Relaxed structures from a DFT study of the Σ93 (825)[11-2] symmetric tilt grain boundary in fcc Al

They can include metastable forms and reference structures, such as a clean host or a free molecule. Learned potentials proposed many of the starting structures, and made any amorphous part.

One form of the boundary (Al126), relaxed in r2SCAN:
126
Lattice="4.8924 0 0 0 15.727 0 0 0 26.9162" pbc="T T T"
Al 3.67 0.633 0.087
Al 2.865 5.47 0.294
Al 2.028 10.257 0.426
Al 1.222 15.094 0.632
Al 0.424 4.222 0.922
Al 4.469 8.993 1.085
Al 3.637 13.799 1.281
Al 2.866 2.936 1.559
Al 2.03 7.731 1.716
Al 1.199 12.528 1.842
Al 0.444 1.689 2.096
Al 4.481 6.488 2.387
Al 3.637 11.261 2.534
Al 2.839 0.385 2.758
Al 2.042 5.206 3.013
Al 1.203 10 3.127
Al 0.407 14.834 3.257
Al 4.494 3.97 3.648
Al 3.617 8.736 3.838
Al 2.797 13.528 3.963
Al 2.115 2.699 4.377
Al 1.219 7.497 4.476
Al 0.406 12.309 4.539
Al 4.571 1.433 4.681
Al 3.596 6.235 5.142
Al 2.765 11.021 5.299
Al 1.962 0.069 5.45
Al 1.161 4.967 5.721
Al 0.348 9.777 5.769
Al 4.428 14.615 5.808
Al 3.588 1.407 7.089
Al 1.127 2.512 7.089
Al 3.562 4.188 7.089
Al 0.353 7.285 7.089
Al 2.792 8.697 7.089
Al 4.491 12.117 7.089
Al 2.016 13.434 7.089
Al 0.348 9.777 8.409
Al 4.428 14.615 8.369
Al 1.161 4.967 8.456
Al 1.962 0.069 8.728
Al 2.765 11.021 8.879
Al 3.596 6.235 9.035
Al 4.571 1.433 9.496
Al 0.406 12.309 9.639
Al 1.219 7.497 9.702
Al 2.115 2.699 9.801
Al 2.797 13.528 10.215
Al 3.617 8.736 10.34
Al 4.494 3.97 10.53
Al 0.407 14.834 10.921
Al 1.203 10 11.05
Al 2.042 5.206 11.165
Al 2.839 0.385 11.419
Al 3.637 11.261 11.643
Al 4.481 6.488 11.79
Al 0.444 1.689 12.082
Al 1.199 12.528 12.336
Al 2.03 7.731 12.461
Al 2.866 2.936 12.618
Al 3.637 13.799 12.897
Al 4.469 8.993 13.093
Al 0.424 4.222 13.256
Al 1.222 15.094 13.546
Al 2.028 10.257 13.752
Al 2.865 5.47 13.884
Al 3.67 0.633 14.09
Al 4.468 11.505 14.38
Al 0.424 6.734 14.543
Al 1.255 1.928 14.739
Al 2.026 12.791 15.018
Al 2.863 7.996 15.175
Al 3.694 3.199 15.3
Al 4.448 14.038 15.554
Al 0.411 9.239 15.846
Al 1.255 4.466 15.993
Al 2.053 15.342 16.216
Al 2.85 10.521 16.471
Al 3.689 5.727 16.585
Al 4.486 0.893 16.715
Al 0.398 11.757 17.106
Al 1.275 6.991 17.296
Al 2.095 2.199 17.421
Al 2.777 13.028 17.835
Al 3.674 8.23 17.934
Al 4.486 3.418 17.997
Al 0.321 14.294 18.14
Al 1.297 9.492 18.6
Al 2.127 4.706 18.757
Al 2.93 15.658 18.908
Al 4.544 5.95 19.227
Al 3.732 10.76 19.179
Al 0.465 1.112 19.266
Al 2.876 2.293 20.547
Al 0.401 3.61 20.547
Al 2.1 7.03 20.547
Al 4.54 8.442 20.547
Al 1.331 11.539 20.547
Al 3.765 13.215 20.547
Al 1.304 14.32 20.547
Al 0.465 1.112 21.827
Al 4.544 5.95 21.867
Al 3.732 10.76 21.914
Al 2.93 15.658 22.186
Al 2.127 4.706 22.337
Al 1.297 9.492 22.493
Al 0.321 14.294 22.954
Al 4.486 3.418 23.097
Al 3.674 8.23 23.16
Al 2.777 13.028 23.259
Al 2.095 2.199 23.673
Al 1.275 6.991 23.798
Al 0.398 11.757 23.988
Al 4.486 0.893 24.379
Al 3.689 5.727 24.509
Al 2.85 10.521 24.623
Al 2.053 15.342 24.877
Al 1.255 4.466 25.101
Al 0.411 9.239 25.248
Al 4.448 14.038 25.54
Al 3.694 3.199 25.794
Al 2.863 7.996 25.919
Al 2.026 12.791 26.076
Al 1.255 1.928 26.355
Al 0.424 6.734 26.551
Al 4.468 11.505 26.714

One form of the boundary (Al130), relaxed in r2SCAN:
130
Lattice="4.8924 0 0 0 15.727 0 0 0 27.7825" pbc="T T T"
Al 0.803 8.364 0.126
Al 4.891 13.192 0.281
Al 4.069 2.282 0.59
Al 3.26 7.094 0.739
Al 2.448 11.919 0.852
Al 1.626 1.043 1.228
Al 0.797 5.831 1.442
Al 4.881 10.642 1.547
Al 4.09 15.487 1.818
Al 3.26 4.56 2.036
Al 2.455 9.372 2.119
Al 1.67 14.238 2.285
Al 0.779 3.315 2.723
Al 4.854 8.09 2.858
Al 4.038 12.914 2.971
Al 3.273 2.04 3.345
Al 2.461 6.843 3.446
Al 1.662 11.673 3.5
Al 0.784 0.854 4.001
Al 4.826 5.58 4.242
Al 4.023 10.394 4.292
Al 3.26 15.23 4.582
Al 2.416 4.296 4.7
Al 1.622 9.133 4.722
Al 0.815 13.959 4.767
Al 2.468 1.781 6.03
Al 4.884 3.221 6.03
Al 1.7 6.655 6.03
Al 4.104 8.044 6.03
Al 0.905 11.466 6.03
Al 3.32 12.773 6.03
Al 1.622 9.133 7.338
Al 0.815 13.959 7.294
Al 2.416 4.296 7.361
Al 3.26 15.23 7.479
Al 4.826 5.58 7.819
Al 4.023 10.394 7.769
Al 0.784 0.854 8.059
Al 2.461 6.843 8.615
Al 1.662 11.673 8.56
Al 3.273 2.04 8.716
Al 4.038 12.914 9.09
Al 4.854 8.09 9.202
Al 0.779 3.315 9.337
Al 1.67 14.238 9.776
Al 2.455 9.372 9.942
Al 3.26 4.56 10.025
Al 4.09 15.487 10.243
Al 4.881 10.642 10.514
Al 0.797 5.831 10.619
Al 1.626 1.043 10.833
Al 2.448 11.919 11.209
Al 3.26 7.094 11.322
Al 4.069 2.282 11.471
Al 4.891 13.192 11.779
Al 0.803 8.364 11.934
Al 1.615 3.555 12.066
Al 2.458 14.467 12.41
Al 3.27 9.638 12.618
Al 4.08 4.82 12.729
Al 0 0 12.976
Al 0.813 10.907 13.223
Al 1.622 6.089 13.334
Al 2.434 1.26 13.542
Al 3.277 12.172 13.886
Al 4.09 7.363 14.018
Al 0.002 2.535 14.173
Al 0.823 13.445 14.481
Al 1.632 8.633 14.63
Al 2.445 3.808 14.743
Al 3.266 14.684 15.119
Al 4.095 9.896 15.333
Al 0.012 5.085 15.438
Al 0.802 0.24 15.709
Al 1.633 11.167 15.927
Al 2.438 6.355 16.01
Al 3.223 1.489 16.176
Al 4.113 12.411 16.615
Al 0.038 7.637 16.75
Al 0.854 2.813 16.862
Al 1.62 13.687 17.236
Al 2.432 8.884 17.337
Al 3.231 4.054 17.392
Al 4.109 14.873 17.892
Al 0.067 10.147 18.133
Al 0.869 5.333 18.183
Al 1.633 0.497 18.473
Al 3.27 6.594 18.613
Al 2.477 11.431 18.591
Al 4.078 1.768 18.658
Al 1.572 2.954 19.922
Al 3.988 4.261 19.922
Al 0.788 7.683 19.922
Al 3.193 9.072 19.922
Al 0.009 12.506 19.922
Al 2.424 13.946 19.922
Al 4.078 1.768 21.185
Al 3.27 6.594 21.23
Al 2.477 11.431 21.252
Al 1.633 0.497 21.37
Al 0.869 5.333 21.66
Al 0.067 10.147 21.71
Al 4.109 14.873 21.951
Al 3.231 4.054 22.451
Al 2.432 8.884 22.506
Al 1.62 13.687 22.607
Al 0.854 2.813 22.981
Al 0.038 7.637 23.093
Al 4.113 12.411 23.229
Al 3.223 1.489 23.667
Al 2.438 6.355 23.833
Al 1.633 11.167 23.916
Al 0.802 0.24 24.134
Al 0.012 5.085 24.405
Al 4.095 9.896 24.51
Al 3.266 14.684 24.724
Al 2.445 3.808 25.1
Al 1.632 8.633 25.213
Al 0.823 13.445 25.362
Al 0.002 2.535 25.671
Al 4.09 7.363 25.825
Al 3.277 12.172 25.957
Al 2.434 1.26 26.301
Al 1.622 6.089 26.509
Al 0.813 10.907 26.62
Al 0 0 26.867
Al 4.08 4.82 27.114
Al 3.27 9.638 27.226
Al 2.458 14.467 27.434
Al 1.615 3.555 27.778

One form of the boundary (Al130), relaxed in r2SCAN:
130
Lattice="4.8924 0 0 0 15.727 0 0 0 27.782" pbc="T T T"
Al 3.222 0.592 0.113
Al 2.411 5.411 0.311
Al 1.601 10.212 0.535
Al 0.779 15.037 0.716
Al 4.873 4.15 0.905
Al 4.063 8.968 1.124
Al 3.22 13.776 1.373
Al 2.409 2.887 1.564
Al 1.575 7.678 1.776
Al 0.774 12.485 1.977
Al 4.857 1.614 2.122
Al 4.034 6.405 2.383
Al 3.214 11.236 2.651
Al 2.374 0.336 2.805
Al 1.619 5.154 3.093
Al 0.834 9.966 3.37
Al 4.865 14.81 3.423
Al 4.083 3.93 3.581
Al 3.287 8.672 3.72
Al 2.352 13.578 4.051
Al 1.534 2.577 4.283
Al 0.704 7.33 4.514
Al 4.819 12.283 4.637
Al 4.004 1.348 4.718
Al 3.188 6.28 5.304
Al 1.546 0.181 5.925
Al 2.323 11.593 5.934
Al 0.788 4.831 5.998
Al 4.602 9.841 5.999
Al 3.987 14.528 6.023
Al 3.239 3.657 6.078
Al 2.153 8.916 6.057
Al 4.028 1.243 7.325
Al 0.698 7.162 7.436
Al 4.838 12.213 7.373
Al 1.569 2.422 7.768
Al 2.385 13.429 7.981
Al 3.356 8.459 8.284
Al 4.171 3.782 8.51
Al 0.881 9.824 8.626
Al 0.013 14.693 8.611
Al 1.712 5.021 8.866
Al 2.42 0.182 9.234
Al 3.271 11.068 9.347
Al 4.112 6.249 9.655
Al 0.017 1.46 9.926
Al 0.825 12.329 10.039
Al 1.644 7.521 10.224
Al 2.462 2.733 10.474
Al 3.273 13.617 10.654
Al 4.122 8.821 10.888
Al 0.054 4 11.143
Al 0.829 14.876 11.32
Al 1.661 10.063 11.473
Al 2.474 5.259 11.711
Al 3.272 0.432 11.924
Al 4.089 11.335 12.089
Al 0.027 6.526 12.34
Al 0.848 1.703 12.576
Al 1.654 12.593 12.741
Al 2.474 7.79 12.95
Al 3.292 2.975 13.182
Al 4.096 13.863 13.355
Al 0.037 9.056 13.569
Al 0.858 4.238 13.823
Al 1.671 15.135 14.004
Al 2.481 10.316 14.202
Al 3.292 5.515 14.426
Al 4.113 0.69 14.607
Al 0.019 11.577 14.796
Al 0.83 6.759 15.015
Al 1.672 1.951 15.264
Al 2.484 12.84 15.455
Al 3.318 8.049 15.667
Al 4.118 3.242 15.868
Al 0.035 14.113 16.013
Al 0.858 9.322 16.274
Al 1.678 4.491 16.542
Al 2.518 15.391 16.696
Al 3.273 10.573 16.984
Al 0.027 0.917 17.314
Al 4.058 5.761 17.261
Al 0.809 11.797 17.472
Al 1.605 7.055 17.611
Al 2.54 2.149 17.942
Al 3.358 13.15 18.174
Al 4.188 8.397 18.405
Al 0.073 3.444 18.528
Al 0.888 14.379 18.609
Al 1.705 9.447 19.195
Al 2.569 4.134 19.825
Al 3.347 15.546 19.816
Al 0.906 1.199 19.914
Al 0.29 5.886 19.89
Al 2.739 6.811 19.948
Al 4.104 10.896 19.889
Al 1.654 12.07 19.969
Al 0.865 14.484 21.216
Al 0.054 3.514 21.264
Al 4.194 8.565 21.327
Al 3.324 13.305 21.659
Al 2.507 2.297 21.872
Al 1.537 7.268 22.175
Al 0.721 11.945 22.401
Al 4.879 1.034 22.502
Al 4.011 5.903 22.517
Al 3.18 10.706 22.757
Al 2.473 15.545 23.125
Al 1.622 4.659 23.238
Al 0.78 9.478 23.546
Al 4.876 14.267 23.817
Al 4.067 3.398 23.93
Al 3.248 8.206 24.115
Al 2.431 12.994 24.365
Al 1.62 2.11 24.545
Al 0.771 6.906 24.779
Al 4.838 11.727 25.034
Al 4.064 0.851 25.211
Al 3.232 5.664 25.364
Al 2.419 10.468 25.602
Al 1.62 15.295 25.815
Al 0.803 4.392 25.98
Al 4.866 9.201 26.231
Al 4.044 14.024 26.467
Al 3.238 3.134 26.632
Al 2.418 7.937 26.841
Al 1.6 12.752 27.073
Al 0.797 1.864 27.246
Al 4.855 6.671 27.46
Al 4.034 11.489 27.714

The cleaved cell (Al126), relaxed in r2SCAN:
126
Lattice="4.8924 0 0 0 15.727 0 0 0 39.9162" pbc="T T F"
Al 4.516 14.68 6.896
Al 0.44 9.859 7.139
Al 1.265 5.037 7.316
Al 2.069 0.103 7.415
Al 2.885 11.008 7.66
Al 3.71 6.205 7.841
Al 4.504 1.419 8.055
Al 0.441 12.379 8.172
Al 1.269 7.561 8.365
Al 2.058 2.677 8.489
Al 2.856 13.543 8.834
Al 3.682 8.726 9.064
Al 4.485 3.927 9.226
Al 0.399 14.858 9.523
Al 1.23 10.052 9.757
Al 2.052 5.226 9.922
Al 2.834 0.391 10.104
Al 3.666 11.308 10.342
Al 4.497 6.499 10.534
Al 0.412 1.676 10.72
Al 1.197 12.571 10.958
Al 2.026 7.762 11.152
Al 2.836 2.928 11.286
Al 3.628 13.828 11.534
Al 4.465 9.021 11.783
Al 0.403 4.216 11.949
Al 1.208 15.111 12.196
Al 2.029 10.291 12.448
Al 2.856 5.482 12.6
Al 3.657 0.646 12.767
Al 4.48 11.537 13.063
Al 0.423 6.753 13.251
Al 1.24 1.932 13.404
Al 2.027 12.811 13.677
Al 2.863 8.011 13.865
Al 3.679 3.189 13.98
Al 4.447 14.047 14.215
Al 0.42 9.249 14.543
Al 1.253 4.455 14.69
Al 2.051 15.348 14.885
Al 2.863 10.531 15.159
Al 3.696 5.721 15.283
Al 4.494 0.888 15.393
Al 0.417 11.753 15.792
Al 1.282 6.982 15.997
Al 2.096 2.187 16.105
Al 2.802 13.027 16.507
Al 3.684 8.226 16.616
Al 4.493 3.398 16.672
Al 0.341 14.29 16.806
Al 1.306 9.487 17.282
Al 2.139 4.685 17.444
Al 2.94 15.643 17.57
Al 0.474 1.099 17.943
Al 4.552 5.936 17.911
Al 3.739 10.754 17.857
Al 2.89 2.282 19.217
Al 0.417 3.601 19.226
Al 2.114 7.037 19.205
Al 4.549 8.444 19.227
Al 1.338 11.535 19.224
Al 3.785 13.213 19.231
Al 1.33 14.311 19.224
Al 0.466 1.102 20.506
Al 4.544 5.947 20.547
Al 3.737 10.759 20.599
Al 2.933 15.66 20.875
Al 2.128 4.709 21.018
Al 1.3 9.491 21.176
Al 0.318 14.283 21.629
Al 4.471 3.405 21.769
Al 3.667 8.229 21.838
Al 2.775 13.02 21.951
Al 2.077 2.188 22.36
Al 1.262 6.989 22.478
Al 0.392 11.754 22.688
Al 4.468 0.879 23.066
Al 3.672 5.721 23.188
Al 2.841 10.529 23.319
Al 2.032 15.341 23.57
Al 1.232 4.467 23.765
Al 0.402 9.254 23.921
Al 4.438 14.045 24.225
Al 3.668 3.2 24.451
Al 2.847 8.013 24.581
Al 2.01 12.807 24.774
Al 1.217 1.923 25.037
Al 0.404 6.745 25.205
Al 4.451 11.526 25.409
Al 3.625 0.633 25.696
Al 2.824 5.485 25.883
Al 1.999 10.286 26.046
Al 1.177 15.103 26.279
Al 0.387 4.231 26.494
Al 4.449 9.031 26.664
Al 3.613 13.828 26.898
Al 2.817 2.95 27.117
Al 2.001 7.766 27.29
Al 1.171 12.569 27.485
Al 0.362 1.68 27.719
Al 4.43 6.512 27.942
Al 3.597 11.305 28.149
Al 2.785 0.4 28.388
Al 1.987 5.224 28.599
Al 1.162 10.045 28.77
Al 0.345 14.857 28.984
Al 4.448 3.975 29.183
Al 3.629 8.785 29.386
Al 2.808 13.59 29.599
Al 1.987 2.689 29.8
Al 1.185 7.512 29.984
Al 0.366 12.334 30.18
Al 4.445 1.424 30.39
Al 3.624 6.22 30.668
Al 2.815 11.008 30.868
Al 2.005 0.101 31.095
Al 1.202 4.971 31.408
Al 0.396 9.842 31.556
Al 4.472 14.66 31.762
Al 3.648 3.718 31.851
Al 2.838 8.485 32.081
Al 2.024 13.29 32.282
Al 1.221 2.395 32.493
Al 0.389 7.317 32.598
Al 4.468 12.142 32.802
Al 3.67 1.249 33.02

The cleaved cell (Al126), relaxed in r2SCAN:
126
Lattice="4.8924 0 0 0 15.727 0 0 0 39.9162" pbc="T T F"
Al 4.528 14.645 6.703
Al 1.27 5.047 7.115
Al 2.079 0.089 7.215
Al 2.878 11.074 7.526
Al 3.711 6.207 7.639
Al 4.513 1.397 7.859
Al 0.438 12.288 7.944
Al 2.061 2.667 8.284
Al 1.257 7.52 8.277
Al 3.692 8.763 8.745
Al 2.858 13.572 8.68
Al 4.484 3.91 9.011
Al 0.406 14.815 9.319
Al 1.212 10.024 9.461
Al 2.041 5.209 9.726
Al 2.832 0.388 9.911
Al 3.673 11.295 10.134
Al 4.477 6.491 10.344
Al 0.405 1.656 10.519
Al 1.191 12.555 10.748
Al 2.037 7.772 10.948
Al 2.832 2.919 11.084
Al 3.622 13.822 11.355
Al 4.464 9.012 11.556
Al 0.393 4.205 11.736
Al 1.19 15.091 11.99
Al 2.011 10.291 12.198
Al 2.841 5.48 12.399
Al 3.644 0.632 12.574
Al 4.462 11.529 12.848
Al 0.417 6.747 13.05
Al 1.222 1.913 13.206
Al 2.009 12.804 13.477
Al 2.856 8.021 13.645
Al 3.664 3.184 13.781
Al 4.43 14.035 14.03
Al 0.406 9.256 14.315
Al 1.229 4.448 14.474
Al 2.026 15.333 14.686
Al 2.844 10.528 14.941
Al 3.676 5.721 15.077
Al 4.473 0.876 15.196
Al 0.395 11.753 15.587
Al 1.263 6.982 15.786
Al 2.073 2.178 15.9
Al 2.776 13.02 16.31
Al 3.663 8.227 16.4
Al 4.47 3.398 16.475
Al 0.316 14.282 16.62
Al 1.282 9.485 17.06
Al 2.11 4.683 17.224
Al 2.917 15.641 17.374
Al 3.716 10.75 17.643
Al 0.453 1.096 17.745
Al 4.53 5.938 17.704
Al 2.872 2.286 19.026
Al 0.4 3.601 19.024
Al 2.099 7.025 19.04
Al 4.536 8.441 19.014
Al 1.315 11.526 19.004
Al 3.771 13.209 19.024
Al 1.316 14.3 19.033
Al 0.453 1.103 20.307
Al 4.527 5.942 20.342
Al 3.716 10.759 20.384
Al 2.919 15.656 20.677
Al 2.11 4.703 20.822
Al 1.283 9.492 20.964
Al 0.307 14.287 21.438
Al 4.459 3.401 21.569
Al 3.65 8.228 21.626
Al 2.763 13.021 21.742
Al 2.062 2.187 22.167
Al 1.248 6.981 22.273
Al 0.376 11.752 22.482
Al 4.45 0.881 22.874
Al 3.658 5.715 22.986
Al 2.827 10.523 23.11
Al 2.016 15.341 23.382
Al 1.213 4.457 23.579
Al 0.385 9.247 23.705
Al 4.424 14.05 24.03
Al 3.652 3.197 24.257
Al 2.834 8.003 24.376
Al 2.004 12.803 24.569
Al 1.201 1.918 24.847
Al 0.392 6.737 25.004
Al 4.442 11.522 25.192
Al 3.616 0.635 25.507
Al 2.815 5.478 25.682
Al 1.983 10.277 25.823
Al 1.164 15.103 26.094
Al 0.374 4.216 26.312
Al 4.433 9.013 26.453
Al 3.607 13.83 26.699
Al 2.806 2.945 26.931
Al 1.986 7.755 27.093
Al 1.162 12.571 27.278
Al 0.353 1.671 27.538
Al 4.422 6.491 27.752
Al 3.595 11.294 27.904
Al 2.776 0.398 28.194
Al 1.972 5.212 28.404
Al 1.144 10.044 28.546
Al 0.335 14.847 28.811
Al 4.435 3.961 29.005
Al 3.6 8.761 29.184
Al 2.793 13.589 29.39
Al 1.974 2.684 29.617
Al 1.186 7.501 29.803
Al 0.339 12.33 29.983
Al 4.432 1.4 30.215
Al 3.614 6.216 30.493
Al 2.801 11.023 30.587
Al 1.981 0.112 30.913
Al 1.194 4.955 31.222
Al 0.364 9.788 31.233
Al 4.447 14.595 31.621
Al 3.642 3.699 31.672
Al 2.833 8.505 31.981
Al 2.006 13.328 32.055
Al 1.21 2.384 32.322
Al 0.381 7.301 32.412
Al 4.469 12.011 32.693
Al 3.659 1.224 32.841
Al 2.019 10.849 33.214
